Relaxed structures from a DFT study of an O vacancy near the interface of SiO2 on the polar faces of 4H-SiC

They can include metastable forms and reference structures, such as a clean host or a free molecule. Learned potentials proposed many of the starting structures, and made any amorphous part.

A periodic cell (C182H16O125Si240, charge +2), relaxed in HSE06:
563
Lattice="10.6704 11.089 0 -11.524 11.089 0 -0.8096 0.6209 25.9901" pbc="T T T"
C 4.062 4.639 0.517
C 3.64 15.726 0.523
C -7.926 7.627 0.646
C 3.169 7.629 0.637
C 0.971 5.306 0.734
C -4.938 6.868 0.717
C 6.157 6.867 0.715
C -2.822 9.038 0.707
C 8.274 9.035 0.715
C -0.675 11.22 0.746
C -3.562 12.138 0.74
C 7.539 12.139 0.746
C -6.592 12.728 0.657
C 4.512 12.725 0.662
C 0.545 16.392 0.732
C 1.888 2.385 0.773
C -1.081 3.056 0.804
C -1.911 6.072 0.817
C 0.184 8.296 0.811
C -5.791 9.82 0.791
C 5.307 9.82 0.792
C -8.78 10.562 0.771
C 2.317 10.565 0.765
C 10.425 11.205 0.782
C 1.467 13.476 0.769
C -1.503 14.143 0.778
C -4.491 14.982 0.787
C 6.608 14.983 0.794
C -2.341 17.157 0.817
C -0.244 19.381 0.816
Si 2.752 5.857 1.184
Si -7.898 13.992 1.249
Si 2.328 16.943 1.187
Si -6.218 8.09 1.35
Si 4.876 8.09 1.345
Si -4.063 10.329 1.285
Si 7.034 10.331 1.288
Si 3.206 13.988 1.251
Si -5.787 16.222 1.308
Si 5.317 16.223 1.314
Si 0.609 3.584 1.4
Si -2.358 4.324 1.406
Si -0.224 6.59 1.447
Si -3.239 7.326 1.362
Si 1.895 8.823 1.354
Si -1.113 9.51 1.376
Si -7.063 11.046 1.373
Si 4.035 11.045 1.374
Si -10.064 11.755 1.396
Si 1.033 11.757 1.385
Si -4.928 13.269 1.361
Si 6.175 13.268 1.368
Si 0.185 14.671 1.395
Si -2.787 15.41 1.399
Si -0.653 17.676 1.447
Si -3.671 18.414 1.362
Si 1.468 19.911 1.36
Si -1.541 20.592 1.393
Si -1.892 12.461 1.502
Si 9.207 12.459 1.514
C 2.752 5.846 3.132
C 2.324 16.933 3.132
C -3.22 7.324 3.24
C -6.219 8.075 3.227
C 4.878 8.075 3.225
C 1.906 8.809 3.238
C -4.063 10.315 3.198
C 7.034 10.315 3.201
C -7.063 11.039 3.248
C 4.035 11.038 3.249
C -4.93 13.242 3.242
C 6.168 13.243 3.248
C -7.903 13.99 3.171
C 3.195 13.989 3.171
C -5.796 16.202 3.203
C 5.302 16.204 3.207
C -3.648 18.41 3.241
C 1.478 19.896 3.242
C 0.62 3.613 3.273
C -2.36 4.36 3.274
C -0.221 6.576 3.297
C -1.096 9.529 3.256
C -10.055 11.759 3.271
C 1.04 11.76 3.262
C -1.921 12.481 3.333
C 9.176 12.48 3.345
C 0.192 14.7 3.268
C -2.787 15.445 3.267
C -0.65 17.662 3.296
C -1.525 20.612 3.27
Si 2.342 4.129 3.829
Si 4.448 6.344 3.83
Si -4.505 8.574 3.843
Si 6.591 8.574 3.843
Si -6.215 14.478 3.85
Si 1.915 15.216 3.828
Si 4.021 17.433 3.832
Si 0.211 1.899 3.93
Si -0.651 4.848 3.9
Si -3.658 5.598 3.863
Si 1.498 7.075 3.857
Si -1.514 7.81 3.891
Si -7.491 9.31 3.873
Si 3.606 9.309 3.872
Si 0.619 10.029 3.883
Si -2.371 10.754 3.901
Si 8.725 10.753 3.908
Si -5.354 11.52 3.867
Si 5.744 11.52 3.87
Si -8.339 12.271 3.864
Si 2.757 12.269 3.862
Si -0.216 12.986 3.925
Si -3.226 13.723 3.895
Si 7.872 13.725 3.9
Si 4.884 14.478 3.852
Si -1.079 15.934 3.898
Si -4.086 16.685 3.859
Si 1.069 18.162 3.858
Si -1.943 18.895 3.896
Si 0.191 21.118 3.889
C 2.344 4.128 5.738
C 4.453 6.345 5.732
C -4.508 8.567 5.739
C 6.589 8.567 5.74
C -6.212 14.471 5.747
C 4.885 14.471 5.749
C 1.915 15.215 5.736
C -4.083 16.685 5.749
C 4.025 17.433 5.732
C 0.2 1.9 5.801
C -0.655 4.852 5.776
C -3.656 5.598 5.751
C 1.494 7.075 5.751
C -1.513 7.811 5.771
C -7.492 9.305 5.763
C 3.607 9.306 5.764
C 0.621 10.031 5.776
C -2.374 10.756 5.779
C 8.723 10.756 5.786
C -5.356 11.507 5.756
C 5.742 11.507 5.759
C -8.341 12.264 5.763
C 2.756 12.263 5.762
C -0.227 12.987 5.797
C -3.228 13.721 5.773
C 7.869 13.723 5.777
C -1.082 15.939 5.774
C 1.065 18.162 5.75
C -1.941 18.897 5.775
C 0.193 21.12 5.78
Si 0.641 3.631 6.384
Si -2.37 4.363 6.377
Si 2.763 5.846 6.385
Si -0.216 6.581 6.372
Si -3.233 7.33 6.363
Si -6.214 8.068 6.372
Si 4.884 8.068 6.373
Si 1.907 8.8 6.391
Si -1.087 9.534 6.399
Si -4.083 10.279 6.396
Si 7.014 10.279 6.399
Si -7.062 11.027 6.391
Si 4.036 11.027 6.392
Si -10.043 11.759 6.406
Si 1.054 11.758 6.405
Si -1.946 12.485 6.386
Si 9.152 12.486 6.389
Si -4.94 13.227 6.378
Si 6.158 13.228 6.381
Si -7.912 13.983 6.389
Si 3.185 13.982 6.389
Si 0.213 14.718 6.382
Si -2.798 15.45 6.375
Si -5.795 16.201 6.362
Si 5.302 16.202 6.363
Si 2.335 16.933 6.384
Si -0.644 17.667 6.373
Si -3.661 18.417 6.364
Si 1.479 19.887 6.391
Si -1.514 20.621 6.402
C -0.212 6.584 8.248
C -3.236 7.334 8.238
C -5.799 16.202 8.246
C 5.298 16.202 8.245
C -0.641 17.67 8.249
C -3.664 18.422 8.24
C 0.645 3.631 8.261
C -2.366 4.359 8.254
C 2.759 5.843 8.283
C -6.212 8.064 8.265
C 4.886 8.065 8.268
C -9.192 8.796 8.28
C 1.907 8.799 8.282
C -1.086 9.537 8.283
C -4.084 10.281 8.286
C 7.013 10.281 8.29
C -7.065 11.021 8.287
C 4.034 11.023 8.289
C -10.047 11.761 8.294
C 1.052 11.76 8.294
C -1.948 12.48 8.258
C 9.149 12.482 8.261
C -4.945 13.216 8.26
C 6.153 13.217 8.262
C -7.911 13.976 8.287
C 3.186 13.975 8.287
C 0.217 14.717 8.259
C -2.795 15.446 8.253
C 2.331 16.931 8.281
C -1.514 20.625 8.285
Si -1.056 3.108 8.85
Si -1.934 6.117 8.824
Si -1.485 14.194 8.848
Si -4.534 14.946 8.836
Si 6.564 14.949 8.836
Si -2.363 17.204 8.825
Si 1.053 5.348 8.912
Si -4.934 6.832 8.887
Si -7.91 7.565 8.915
Si 3.188 7.567 8.916
Si 0.197 8.302 8.9
Si -2.801 9.047 8.9
Si -5.79 9.783 8.917
Si 5.307 9.785 8.92
Si -8.769 10.522 8.911
Si 2.331 10.524 8.915
Si -11.762 11.267 8.907
Si -0.665 11.267 8.907
Si -3.651 12.007 8.913
Si 7.447 12.009 8.915
Si -6.643 12.741 8.937
Si 4.455 12.742 8.939
Si -9.615 13.491 8.925
Si 1.482 13.49 8.924
Si -7.491 15.698 8.918
Si 3.606 15.698 8.916
Si 0.625 16.435 8.91
Si -5.361 17.92 8.889
Si -0.23 19.389 8.9
Si -3.229 20.135 8.902
C -1.042 3.096 10.711
C -1.935 6.122 10.672
C -1.474 14.181 10.71
C -4.544 14.934 10.688
C 6.556 14.938 10.687
C -2.366 17.207 10.675
C 1.053 5.344 10.825
C -4.933 6.83 10.785
C -7.908 7.565 10.821
C 3.192 7.567 10.823
C 0.193 8.295 10.791
C -2.802 9.044 10.795
C -5.792 9.78 10.819
C 5.307 9.784 10.826
C -8.778 10.52 10.797
C 2.327 10.524 10.806
C -11.769 11.273 10.799
C -0.669 11.273 10.799
C -3.649 12.01 10.824
C 7.45 12.014 10.826
C -9.617 13.498 10.832
C 1.48 13.497 10.83
C -7.487 15.697 10.826
C 3.61 15.698 10.823
C 0.622 16.429 10.82
C -5.361 17.918 10.789
C -0.236 19.381 10.792
C -3.231 20.132 10.798
C -6.647 12.735 10.866
C 4.452 12.74 10.869
Si -2.365 4.356 11.09
Si -2.795 15.44 11.092
Si -1.51 1.43 11.444
Si -5.328 5.094 11.387
Si -0.259 6.562 11.395
Si -3.216 7.299 11.384
Si -9.204 8.797 11.414
Si 1.894 8.799 11.415
Si -1.086 9.541 11.393
Si -4.081 10.276 11.429
Si 7.018 10.281 11.43
Si -10.056 11.763 11.403
Si 1.043 11.764 11.405
Si -1.94 12.512 11.447
Si -4.923 13.249 11.447
Si 6.177 13.256 11.448
Si -5.755 16.178 11.388
Si -0.688 17.647 11.392
Si -3.645 18.386 11.384
Si -1.513 20.629 11.389
Si 0.606 3.624 11.459
Si 2.766 5.843 11.456
Si -6.2 8.058 11.458
Si 4.897 8.06 11.458
Si -7.085 10.991 11.463
Si 4.021 11 11.477
Si -7.923 13.987 11.496
Si 3.173 13.991 11.495
Si 0.174 14.707 11.453
Si 2.334 16.93 11.45
C -2.358 4.34 12.814
C -2.79 15.421 12.818
C -5.282 5.082 13.271
C -0.287 6.532 13.298
C -3.198 7.267 13.281
C 1.874 8.794 13.291
C -1.084 9.555 13.266
C -4.085 10.272 13.317
C 7.019 10.281 13.324
C -10.055 11.764 13.263
C 1.047 11.764 13.267
C -5.708 16.165 13.273
C -0.718 17.613 13.298
C -3.628 18.356 13.29
C 1.443 19.879 13.293
C -1.513 20.643 13.265
C -1.514 1.46 13.422
C 0.57 3.631 13.423
C 2.79 5.858 13.368
C -6.185 8.05 13.403
C 4.913 8.057 13.408
C -7.096 10.966 13.378
C 4.021 10.983 13.409
C -1.947 12.535 13.427
C -4.91 13.256 13.39
C 6.192 13.269 13.385
C 0.133 14.709 13.41
C 2.35 16.941 13.358
C -7.94 14.004 13.461
C 3.154 14.011 13.459
Si -0.905 4.795 13.844
Si -3.461 5.437 13.788
Si -1.505 7.812 13.847
Si -1.333 15.871 13.841
Si -3.89 16.518 13.79
Si -1.929 18.896 13.835
Si -2.743 2.885 13.869
Si -6.551 6.295 13.918
Si 4.561 6.299 13.924
Si 1.418 7.069 13.89
Si 6.652 8.528 13.941
Si -10.483 10.043 13.878
Si 0.614 10.043 13.881
Si -2.378 10.768 13.918
Si 8.729 10.789 13.9
Si -5.377 11.497 13.93
Si -8.367 12.228 13.947
Si -3.173 13.959 13.868
Si 0.989 18.154 13.888
Si 0.224 1.877 13.987
Si 2.261 4.192 14.046
Si -4.441 8.519 13.951
Si -7.55 9.203 14.031
Si 3.546 9.22 14.024
Si 5.746 11.523 13.959
Si 2.733 12.24 13.954
Si -0.21 12.956 13.986
Si -6.18 14.498 13.963
Si 4.918 14.507 13.96
Si 1.816 15.277 14.036
C -2.38 4.407 15.131
C -2.807 15.483 15.134
H 1.256 7.137 15.339
H 0.824 18.224 15.335
O -1.567 7.941 15.482
O -10.441 10.208 15.528
O 0.68 10.209 15.531
O 8.732 10.536 15.547
O -5.57 11.445 15.54
O -1.993 19.033 15.485
O -6.335 6.16 15.553
O 4.841 6.183 15.561
O -4.12 8.554 15.585
O 6.977 8.575 15.595
O -2.38 10.506 15.551
O 5.682 11.525 15.589
O -8.573 12.102 15.581
O 2.529 12.128 15.589
O -6.025 14.721 15.604
O 5.073 14.721 15.597
O 0.423 1.657 15.653
O 2.078 4.466 15.681
O -7.781 8.907 15.659
O 3.303 8.959 15.651
O -0.017 12.73 15.655
O 1.562 15.544 15.662
Si -3.049 20.113 16.046
Si -2.627 8.996 16.118
H -2.398 4.45 16.216
Si -10 11.631 16.201
Si 1.109 11.634 16.203
H -2.823 15.514 16.222
Si -6.294 16.023 16.52
Si 4.746 16.011 16.518
H -1.161 12.535 16.996
H -0.674 1.813 17.086
Si 2.439 5.148 17.107
O 2.416 6.766 17.095
Si -8.062 8.202 17.105
Si 3.025 8.264 17.094
Si -5.425 11.732 17.091
Si 5.816 11.887 17.132
Si 1.956 16.194 17.093
O 1.936 17.809 17.105
O -4.116 12.668 17.247
O 7.049 12.893 17.354
O 3.446 15.67 17.423
O -7.577 15.756 17.471
O -4.832 5.291 17.649
O -5.15 16.336 17.648
O -2.39 8.97 17.693
O -6.692 12.541 17.704
O 4.48 12.576 17.729
O -2.758 20.085 17.659
O -6.631 8.082 17.837
O 4.508 8.191 17.76
O -5.188 10.326 17.848
O -9.878 11.494 17.81
O 1.228 11.516 17.811
O -1.057 1.601 17.948
O 6.064 10.448 17.908
O -1.528 12.28 17.858
O -9.04 9.084 18.061
O 2.097 9.131 18.103
O 1.547 4.591 18.332
Si -2.943 12.825 18.307
O 1.072 15.618 18.338
Si 8.211 13.304 18.404
O -2.366 3.834 18.553
Si 5.411 9.159 18.627
Si -5.599 8.99 18.661
O -2.833 14.424 18.667
O -2.108 6.578 18.842
Si -9.607 10.327 18.917
Si 1.464 10.367 18.946
Si -2.737 8.069 18.98
Si -3.344 19.72 19.037
O -4.351 8.053 19.058
O 6.689 8.217 19.133
Si -6.971 13.272 19.121
Si 4.176 13.321 19.136
Si -5.209 5.06 19.245
Si -5.536 16.037 19.22
O -8.501 13.72 19.315
O 2.613 13.678 19.282
O -5.968 14.502 19.383
O 5.097 14.585 19.416
Si -2.389 5.132 19.537
Si 1.507 14.762 19.646
Si 1.909 3.739 19.672
H -6.279 5.928 19.726
O 0.053 10.068 19.668
O -3.403 12.11 19.694
O -0.352 21.122 19.665
O 7.804 12.549 19.787
H -6.463 17.009 19.787
O -6.289 9.484 20.025
O 4.708 9.572 19.982
Si -2.878 15.195 20.043
O -3.88 5.268 20.143
O 0.549 3.042 20.206
O -8.595 10.673 20.151
O 2.454 10.761 20.192
O -6.529 12.202 20.235
O 0.181 13.975 20.231
O -4.163 16.111 20.16
O -2.171 8.836 20.284
O 4.574 12.257 20.272
O -2.459 19.747 20.302
O -1.551 15.96 20.514
O -1.304 4.879 20.695
Si -7.045 10.74 20.668
Si 3.999 10.825 20.705
O 2.46 4.697 20.884
Si -0.998 9.78 20.854
O 1.999 15.716 20.886
Si -1.34 20.85 20.894
Si -2.933 12.174 21.221
Si -0.486 3.631 21.319
O 9.274 11 21.343
Si 8.268 12.295 21.308
O -2.33 13.856 21.26
Si -0.798 14.708 21.264
O -1.691 11.175 21.432
O -1.526 2.485 21.754
O 1.053 6.722 21.765
O 0.616 17.739 21.781
O -0.265 9.024 22.072
O -0.628 20.075 22.092
Si 1.677 5.283 22.189
O -6.585 10.699 22.219
O 4.52 10.711 22.227
O 6.936 12.034 22.202
O -4.194 12.068 22.201
Si 1.274 16.322 22.206
O 0.45 4.239 22.507
O 0.023 15.249 22.526
Si 0.188 7.646 22.774
Si -0.212 18.687 22.802
Si -5.499 11.539 23.087
Si 5.635 11.55 23.08
O -1.128 6.799 23.224
O -1.553 17.862 23.219
O 2.555 5.546 23.515
O 2.129 16.583 23.529
O -6.301 12.685 23.843
O 4.811 12.683 23.841
O 1.14 7.942 24.049
O -2.254 4.462 24.124
O -2.675 15.536 24.088
O 0.741 18.978 24.064
O -1.813 13.107 24.221
O -7.434 14.798 24.23
O 3.696 14.793 24.243
O -1.343 2.032 24.338
O -6.011 6.001 24.33
O -7.157 8.19 24.289
O 3.934 8.187 24.285
O -4.424 8.259 24.297
O -8.736 10.107 24.341
O 2.38 10.123 24.343
O -2.381 10.372 24.337
O -4.915 10.664 24.283
O 6.173 10.66 24.294
O -11.101 11.252 24.347
O 0.006 11.284 24.33
O -6.437 17.087 24.328
O -4.85 19.347 24.299
O -8.893 12.661 24.375
O 2.216 12.674 24.375
O -2.811 21.469 24.355
Si -1.506 5.882 24.497
Si -1.941 16.957 24.504
Si -7.84 16.278 24.628
Si 3.277 16.264 24.647
Si -5.774 7.521 24.846
Si 5.318 7.521 24.843
Si -8.647 8.563 24.797
Si 2.44 8.57 24.782
Si -3.777 9.676 24.85
Si -7.458 13.307 24.771
Si 3.663 13.299 24.774
Si 7.316 9.681 24.857
Si -9.603 11.32 24.924
Si 1.504 11.331 24.918
Si -1.469 11.636 24.874
Si 9.632 11.633 24.916
Si -2.296 3.127 25.075
Si -2.724 14.199 25.05
O -0.096 5.681 25.311
O -4.063 13.217 25.35
O -0.528 16.763 25.307
O -2.55 6.764 25.373
O 7.024 13.236 25.36
O -2.992 17.828 25.368
H 0.995 3.015 25.669
H -4.838 4.502 25.69
H -0.64 8.866 25.707
H -6.633 10.448 25.689
H 4.466 10.45 25.69
H 0.582 14.108 25.665
H -5.272 15.593 25.683
H -1.075 19.963 25.712
